Relaxed structures: In0.25Ga0.75As0.5625P0.4375/Al0.1875Ga0.8125As on GaAs(001)

Each layer is strained to the substrate's lattice, and an alloy is one quasirandom cell.

A superlattice of the two layers (Al4As39Ga37In7P9), relaxed in r2SCAN:
96
Lattice="7.9917 0 0 0 7.9917 0 0 0 34.0051" pbc="T T T"
Ga 7.971 4.019 0.628
Ga 4.027 4.031 0.685
In 0.005 7.972 0.711
In 3.992 7.957 0.742
As 1.974 4.101 2.016
As 6.033 4.009 2.136
P 1.986 7.872 2.231
As 6.008 7.989 2.358
In 1.976 2.009 3.54
Ga 6.031 2.058 3.644
Ga 1.936 5.975 3.591
Ga 6.061 5.943 3.671
As 4.062 2.101 5.039
As 3.971 5.892 4.957
P 0.03 5.979 5.038
As 7.942 1.998 5.138
Ga 0.045 4.059 6.439
Ga 3.947 4.017 6.486
Ga 0.033 7.914 6.466
In 3.963 7.971 6.498
P 1.98 4.011 7.81
As 6.007 4.025 7.815
P 1.888 7.974 7.938
As 6.098 7.966 7.956
Ga 1.926 2.045 9.17
Ga 6.059 2.048 9.25
Ga 1.97 5.943 9.214
Ga 6.006 5.944 9.293
P 3.981 5.908 10.524
P 0.02 2.104 10.585
As 3.972 2.075 10.552
P 0.004 5.887 10.564
Ga 7.99 4.012 11.974
Ga 3.995 4.06 11.98
In 3.965 7.924 12.036
In 0.022 7.977 11.987
As 5.998 4.015 13.426
As 1.991 4.101 13.372
P 1.976 7.875 13.545
As 6.007 7.988 13.611
In 1.998 1.997 14.875
Ga 5.991 2.049 14.908
Ga 1.943 5.99 14.923
Ga 6.045 5.956 14.946
P 0.002 5.973 16.315
As 3.99 5.978 16.301
As 4.079 2.016 16.395
As 7.904 2.015 16.393
Ga 7.983 4.057 17.722
Al 7.972 7.929 17.686
Ga 4.018 7.969 17.73
Ga 4.005 4.023 17.758
As 1.99 4.007 19.13
As 1.988 7.981 19.097
As 6.007 7.96 19.139
As 6.002 4.027 19.152
Ga 1.991 1.992 20.513
Ga 6.001 1.996 20.517
Ga 2 6.001 20.536
Ga 5.993 5.996 20.575
As 0.001 1.997 21.938
As 3.995 1.998 21.923
As 0.01 5.996 21.959
As 3.987 5.995 21.957
Al 0.003 0.005 23.344
Ga 3.994 0.007 23.348
Al 0.004 3.992 23.346
Ga 3.993 3.99 23.349
As 5.996 0.003 24.746
As 1.997 0.004 24.75
As 1.997 3.993 24.758
As 5.995 3.995 24.753
Ga 2.002 1.995 26.16
Ga 5.992 1.994 26.159
Ga 2.001 5.998 26.16
Ga 5.992 5.999 26.159
As 0.003 1.985 27.563
As 3.995 1.988 27.562
As 0.001 6.007 27.571
As 3.996 6.005 27.568
Ga 0.001 3.99 28.947
Ga 3.997 3.993 28.944
Al 0.007 0.006 28.996
Ga 3.993 0.005 28.992
As 2.003 3.99 30.345
As 5.991 3.983 30.341
As 2.003 0.005 30.418
As 5.993 0.014 30.397
Ga 5.99 5.971 31.745
Ga 2.012 2.033 31.803
Ga 5.984 2.023 31.802
Ga 2.006 5.959 31.781
As 7.973 5.924 33.141
As 0.002 2.071 33.188
As 3.999 2.077 33.232
As 4.019 5.915 33.163
